Relaxed structures: P63/mmc AuSn(0001) on Pnma NiSi(111)

7 cells of AuSn(0001) on 3 of NiSi(111), with [1-100] along [10-1]; the film is strained by +3.3% and −3.2% in the plane and +0.4% along its normal. The learned potential PET-MAD placed the film on the substrate, for up to three pairs of terminations. DFT then relaxed up to 6 Å on each side of the interface, with the rest of the substrate held and the rest of the film rigid, and the same atoms of each slab alone.

The strained slab of P63/mmc AuSn(0001) alone (35 Au and 35 Sn atoms), relaxed in r2SCAN+rVV10:
70
Lattice="4.2806 6.2264 0 -14.0121 6.2264 0 0 0 26.88" pbc="T T F"
Au -6.363 4.681 6.931
Sn 1.947 6.239 8.153
Sn -5.166 6.75 8.178
Sn -12.063 7.572 8.246
Sn -1.484 8.624 8.238
Sn -8.511 9.716 8.212
Sn -1.481 4.181 8.336
Sn -8.611 4.772 8.446
Au 1.101 3.78 9.042
Au -9.495 7.256 8.97
Au -3.284 2.316 9.227
Au -9.625 12.008 9.206
Au -2.701 6.394 9.299
Au -6.121 9.085 9.305
Au -4.747 4.554 10.038
Au -11.284 5.395 10.246
Au -7.106 6.564 10.191
Au -0.723 1.968 10.284
Au -0.069 6.072 10.283
Au -3.414 9.009 10.264
Au -10.5 9.53 10.301
Sn 2.402 5.844 11.632
Sn -12.182 7.688 11.685
Sn -1.016 8.558 11.729
Sn -8.148 9.401 11.714
Sn -1.586 4.155 11.78
Sn -8.766 4.994 11.792
Sn -4.839 6.786 11.787
Au -0.615 1.773 13.094
Au -4.007 4.441 13.094
Au -11.236 5.331 13.094
Au -0.171 6.22 13.094
Au -7.399 7.11 13.094
Au -3.563 8.889 13.094
Au -10.791 9.778 13.094
Sn -3.084 2.099 14.495
Sn 0.752 3.878 14.495
Sn -6.476 4.768 14.495
Sn -2.64 6.547 14.495
Sn -9.868 7.436 14.495
Sn -6.032 9.215 14.495
Sn -9.424 11.884 14.495
Au -0.609 1.769 15.901
Au -4.001 4.438 15.901
Au -11.229 5.327 15.901
Au -0.165 6.217 15.901
Au -7.393 7.106 15.901
Au -3.557 8.885 15.901
Au -10.785 9.775 15.901
Sn -1.541 4.109 17.334
Sn -8.77 4.998 17.334
Sn 2.295 5.888 17.334
Sn -4.933 6.777 17.334
Sn -12.162 7.667 17.334
Sn -1.097 8.556 17.334
Sn -8.325 9.446 17.334
Au -0.637 1.771 18.781
Au -4.029 4.44 18.781
Au -11.258 5.329 18.781
Au -0.193 6.218 18.781
Au -7.421 7.108 18.781
Au -3.585 8.887 18.781
Au -10.813 9.777 18.781
Sn -3.112 2.1 19.976
Sn 0.724 3.879 19.976
Sn -6.504 4.768 19.976
Sn -2.668 6.547 19.976
Sn -9.896 7.437 19.976
Sn -6.06 9.216 19.976
Sn -9.452 11.884 19.976

The interface (35 Au, 60 Ni, 60 Si and 35 Sn atoms), relaxed in r2SCAN+rVV10:
190
Lattice="4.2806 6.2264 0 -14.0121 6.2264 0 0 0 38.4" pbc="T T F"
Ni -11.272 7.168 6.618
Ni -5.175 7.168 6.618
Ni 0.923 7.168 6.618
Si -1.191 1.406 6.908
Si -9.106 7.633 6.908
Si -3.008 7.633 6.908
Si -11.307 5.046 7.094
Si -5.209 5.046 7.094
Si 0.888 5.046 7.094
Si -8.976 4.424 7.237
Si -2.879 4.424 7.237
Ni -13.497 6.068 7.227
Ni -7.399 6.068 7.227
Ni -1.302 6.068 7.227
Si -10.793 10.65 7.237
Ni -6.794 3.553 7.489
Ni -0.696 3.553 7.489
Ni -8.611 9.779 7.489
Si 1.106 2.139 7.564
Si -6.808 8.365 7.564
Si -0.711 8.365 7.564
Ni -2.784 2.45 8.426
Ni -10.699 8.677 8.426
Ni -4.601 8.677 8.426
Ni -9.773 6.186 8.635
Ni -3.675 6.186 8.635
Ni 2.422 6.186 8.635
Si -13.656 6.534 9.386
Si -7.558 6.534 9.386
Si -1.461 6.534 9.386
Ni -5.838 5 9.533
Ni 0.259 5 9.533
Ni -7.655 11.226 9.533
Si -7.236 3.247 9.744
Si -1.139 3.247 9.744
Si -3.595 4.207 9.749
Si 2.502 4.207 9.749
Si -9.053 9.473 9.744
Si -5.412 10.433 9.749
Ni -5.005 2.459 9.917
Ni 1.093 2.459 9.917
Ni -6.822 8.685 9.917
Si -11.21 7.145 10.107
Si -5.112 7.145 10.107
Si 0.985 7.145 10.107
Ni -1.063 1.245 10.86
Ni -8.978 7.471 10.86
Ni -2.88 7.471 10.86
Ni -8.003 4.991 11.124
Ni -1.905 4.991 11.124
Ni -9.82 11.217 11.124
Si -11.86 5.287 11.831
Si -5.763 5.287 11.831
Si 0.335 5.287 11.831
Ni -4.054 3.76 12.042
Ni 2.044 3.76 12.042
Ni -5.871 9.986 12.042
Si 0.635 1.997 12.185
Si -1.805 3 12.245
Si -7.279 8.223 12.185
Si -1.182 8.223 12.185
Si -9.72 9.226 12.245
Si -3.622 9.226 12.245
Ni -11.129 7.463 12.388
Ni -5.031 7.463 12.388
Ni 1.067 7.463 12.388
Si -9.42 5.936 12.599
Si -3.322 5.936 12.599
Si 2.776 5.936 12.599
Ni -13.283 6.243 13.309
Ni -7.166 6.235 13.347
Ni -1.064 6.238 13.323
Ni -6.213 3.763 13.603
Ni -0.103 3.765 13.575
Ni -8.002 9.975 13.556
Si -3.952 4.074 14.326
Si 2.117 4.073 14.349
Si -5.77 10.292 14.335
Ni -10.204 8.738 14.484
Ni -2.237 2.516 14.55
Ni -4.071 8.761 14.574
Si -0.001 1.772 14.749
Si -11.6 6.973 14.685
Si -5.488 7.022 14.707
Si 0.628 7.006 14.699
Si -7.935 8 14.724
Si -1.829 7.977 14.704
Ni -9.344 6.247 14.867
Ni -3.244 6.23 14.886
Ni 2.879 6.227 14.924
Si -1.525 4.702 15.034
Si -9.434 10.894 14.988
Si -7.627 4.722 15.12
Ni -7.201 11.184 15.84
Ni -5.368 5.044 15.861
Ni 0.752 5.069 15.884
Ni -4.414 2.548 16.027
Ni 1.694 2.536 16.08
Ni -6.261 8.776 16.078
Si -10.111 9.072 16.802
Si -2.157 2.892 16.875
Ni -2.282 7.544 16.93
Si -4.056 9.106 16.925
Ni -0.429 1.398 17.005
Ni -8.372 7.614 16.977
Ni -9.492 11.323 17.121
Ni -1.459 5.074 17.198
Si -9.904 5.999 17.172
Si -12.229 6.727 17.216
Si -6.218 6.788 17.227
Si -3.696 5.83 17.272
Si 2.4 5.883 17.312
Si -0.096 6.847 17.277
Si -5.951 3.438 17.429
Ni -7.634 5.062 17.351
Si 0.233 3.567 17.616
Si -7.816 9.733 17.635
Ni -5.655 10.18 18.137
Ni -3.722 3.798 18.166
Ni 2.462 3.857 18.22
Au -2.749 1.329 19.008
Au -4.744 7.611 18.959
Au -12.768 8.029 19.214
Au -2.162 5.956 19.428
Au -8.916 6.32 19.369
Au -8.879 11.015 19.529
Au -5.959 4.238 19.601
Sn 0.558 5.118 20.186
Sn -10.328 8.785 20.43
Sn -6.296 10.613 20.634
Sn -3.37 3.604 20.718
Sn -6.671 6.512 20.891
Sn -2.809 8.17 20.941
Sn -0.151 0.733 21.174
Au 1.337 3.06 21.994
Au 1.592 7.384 21.958
Au -1.967 5.612 22.127
Au -9.376 6.625 22.073
Au -5.308 8.504 22.064
Au -8.767 10.833 22.206
Au -5.755 4.057 22.25
Sn -1.117 3.284 23.496
Sn -8.341 4.291 23.55
Sn 2.657 5.084 23.491
Sn -11.764 6.933 23.534
Sn -0.674 7.788 23.5
Sn -7.847 8.614 23.526
Sn -4.452 6.125 23.577
Au -2.456 1.263 24.929
Au 1.381 3.042 24.929
Au -5.848 3.931 24.929
Au -2.011 5.71 24.929
Au -9.24 6.6 24.929
Au -5.403 8.379 24.929
Au -8.795 11.047 24.929
Sn 0.013 0.936 26.33
Sn -3.379 3.605 26.33
Sn 0.457 5.384 26.33
Sn -6.771 6.273 26.33
Sn -2.935 8.052 26.33
Sn -10.163 8.942 26.33
Sn -6.327 10.72 26.33
Au -2.462 1.266 27.737
Au 1.374 3.045 27.737
Au -5.854 3.935 27.737
Au -2.018 5.714 27.737
Au -9.246 6.603 27.737
Au -5.409 8.382 27.737
Au -8.802 11.05 27.737
Sn -1.085 3.374 29.169
Sn -8.314 4.263 29.169
Sn 2.751 5.153 29.169
Sn -4.477 6.042 29.169
Sn -11.706 6.932 29.169
Sn -0.641 7.821 29.169
Sn -7.869 8.711 29.169
Au -2.434 1.264 30.616
Au 1.403 3.043 30.616
Au -5.826 3.933 30.616
Au -1.99 5.712 30.616
Au -9.218 6.601 30.616
Au -5.381 8.38 30.616
Au -8.773 11.049 30.616
Sn 0.041 0.936 31.812
Sn -3.351 3.604 31.812
Sn 0.485 5.383 31.812
Sn -6.743 6.273 31.812
Sn -2.907 8.052 31.812
Sn -10.135 8.941 31.812
Sn -6.299 10.72 31.812

The interface (35 Au, 60 Ni, 60 Si and 35 Sn atoms), relaxed in r2SCAN+rVV10:
190
Lattice="4.2806 6.2264 0 -14.0121 6.2264 0 0 0 38.4" pbc="T T F"
Ni -4.497 3.507 6.505
Ni 1.601 3.507 6.505
Ni -6.314 9.733 6.505
Ni -11.343 7.321 6.902
Ni -5.246 7.321 6.902
Ni 0.852 7.321 6.902
Si -1.274 1.474 7.265
Si -9.189 7.7 7.265
Si -3.091 7.7 7.265
Si -8.956 4.412 7.619
Si -2.858 4.412 7.619
Si -11.433 5.252 7.565
Si -5.335 5.252 7.565
Si 0.762 5.252 7.565
Ni -13.59 6.112 7.633
Ni -7.493 6.112 7.633
Ni -1.395 6.112 7.633
Si -10.773 10.638 7.619
Ni -6.799 3.598 7.921
Ni -0.702 3.598 7.921
Ni -8.616 9.825 7.921
Si 1.026 2.068 8.057
Si -6.889 8.295 8.057
Si -0.791 8.295 8.057
Ni -2.786 2.448 8.858
Ni -10.7 8.675 8.858
Ni -4.603 8.675 8.858
Ni -9.802 6.184 8.986
Ni -3.705 6.184 8.986
Ni 2.393 6.184 8.986
Si -13.675 6.51 9.823
Si -7.578 6.51 9.823
Si -1.48 6.51 9.823
Ni -5.837 5.004 9.961
Ni 0.26 5.004 9.961
Ni -7.654 11.231 9.961
Si -7.235 3.248 10.158
Si -1.138 3.248 10.158
Si -3.593 4.221 10.151
Si 2.504 4.22 10.151
Si -9.052 9.474 10.158
Si -5.41 10.447 10.151
Ni -5.003 2.46 10.331
Ni 1.095 2.46 10.331
Ni -6.82 8.687 10.331
Si -11.204 7.143 10.521
Si -5.106 7.142 10.521
Si 0.991 7.143 10.521
Ni -1.069 1.246 11.277
Ni -8.983 7.473 11.277
Ni -2.886 7.473 11.277
Ni -8.005 4.987 11.545
Ni -1.907 4.987 11.545
Ni -9.822 11.213 11.545
Si -11.86 5.287 12.25
Si -5.763 5.287 12.25
Si 0.335 5.287 12.25
Ni -4.054 3.76 12.461
Ni 2.044 3.76 12.461
Ni -5.871 9.986 12.461
Si 0.635 1.997 12.605
Si -7.279 8.223 12.605
Si -1.182 8.223 12.605
Si -1.805 3 12.664
Si -9.72 9.226 12.664
Si -3.622 9.226 12.664
Ni -11.129 7.463 12.807
Ni -5.031 7.463 12.807
Ni 1.067 7.463 12.807
Si -9.428 5.925 13.023
Si -3.334 5.92 13.016
Si 2.766 5.932 13.052
Ni -13.289 6.23 13.721
Ni -1.074 6.215 13.74
Ni -7.174 6.231 13.762
Ni -6.211 3.764 14.005
Ni -0.117 3.76 13.998
Ni -8.012 9.988 14.005
Si -3.954 4.062 14.753
Si 2.147 4.064 14.752
Si -5.776 10.265 14.775
Ni -2.245 2.532 14.973
Ni -10.144 8.734 14.973
Ni -4.085 8.743 14.965
Si -0.014 1.762 15.129
Si -11.568 6.96 15.064
Si -5.479 6.952 15.131
Si 0.626 6.989 15.081
Si -7.903 7.992 15.146
Si -1.818 7.977 15.081
Ni -9.321 6.21 15.287
Ni -3.258 6.221 15.265
Ni 2.882 6.219 15.37
Si -9.422 10.921 15.479
Si -7.599 4.67 15.566
Si -1.508 4.718 15.567
Ni 0.716 5.014 16.233
Ni -5.334 4.967 16.321
Ni -7.162 11.221 16.292
Ni -4.405 2.518 16.449
Ni 1.71 2.519 16.409
Ni -6.206 8.747 16.578
Ni -2.258 7.455 17.239
Si -2.319 2.931 17.291
Ni -8.374 7.577 17.344
Si -3.94 8.939 17.304
Si -10.141 9.128 17.298
Ni -0.394 1.423 17.395
Si -12.148 6.802 17.548
Si -3.519 5.637 17.64
Si -9.686 5.705 17.589
Si -6.225 6.766 17.572
Si 2.348 6.063 17.713
Si 0.098 6.826 17.67
Ni -9.419 11.322 17.653
Ni -7.525 4.949 17.829
Ni -1.362 5.023 17.833
Si 0.449 3.54 18.017
Si -7.764 9.713 18.037
Si -5.841 3.264 18.073
Au -5.305 9.894 19.121
Au 2.585 4.091 19.158
Au -10.223 7.462 19.265
Au -5.303 5.424 19.402
Au -1.28 2.706 19.564
Au -1.38 7.232 19.61
Au -13.129 6.576 19.713
Sn -8.199 5.78 20.579
Sn -4.413 7.692 20.702
Sn -7.852 10.2 20.758
Sn 2.657 6.512 20.888
Sn -4.819 3.216 21.02
Sn -1.077 4.979 21.06
Sn -11.772 8.503 21.268
Au -9.121 8.082 22.012
Au -5.36 10.055 22.075
Au -2.411 2.761 22.16
Au -5.849 5.614 22.196
Au -2.159 7.381 22.249
Au 1.295 4.635 22.266
Au -13.126 6.213 22.341
Sn -7.233 3.488 23.597
Sn -10.532 6.087 23.612
Sn -6.729 7.917 23.55
Sn -0.002 2.494 23.708
Sn -3.356 5.179 23.664
Sn 0.46 6.974 23.686
Sn -10.185 10.426 23.684
Au -2.458 2.841 25.026
Au 1.379 4.62 25.026
Au -5.85 5.51 25.026
Au -13.078 6.399 25.026
Au -2.013 7.289 25.026
Au -9.242 8.178 25.026
Au -5.405 9.957 25.026
Sn -4.926 3.168 26.428
Sn -1.09 4.947 26.428
Sn -8.318 5.836 26.428
Sn 2.746 6.726 26.428
Sn -4.482 7.615 26.428
Sn -11.71 8.505 26.428
Sn -7.874 10.284 26.428
Au -2.452 2.838 27.834
Au 1.385 4.617 27.834
Au -5.843 5.506 27.834
Au -13.072 6.396 27.834
Au -2.007 7.285 27.834
Au -9.236 8.175 27.834
Au -5.399 9.954 27.834
Sn 0.008 2.509 29.267
Sn -7.22 3.398 29.267
Sn -3.384 5.177 29.267
Sn -10.612 6.067 29.267
Sn 0.453 6.956 29.267
Sn -6.776 7.846 29.267
Sn -10.168 10.514 29.267
Au -2.48 2.839 30.714
Au 1.357 4.618 30.714
Au -5.872 5.508 30.714
Au -13.1 6.397 30.714
Au -2.035 7.287 30.714
Au -9.264 8.176 30.714
Au -5.427 9.955 30.714
Sn -4.954 3.168 31.909
Sn -1.118 4.947 31.909
Sn -8.347 5.837 31.909
Sn 2.718 6.726 31.909
Sn -4.51 7.615 31.909
Sn -11.738 8.505 31.909
Sn -7.902 10.284 31.909
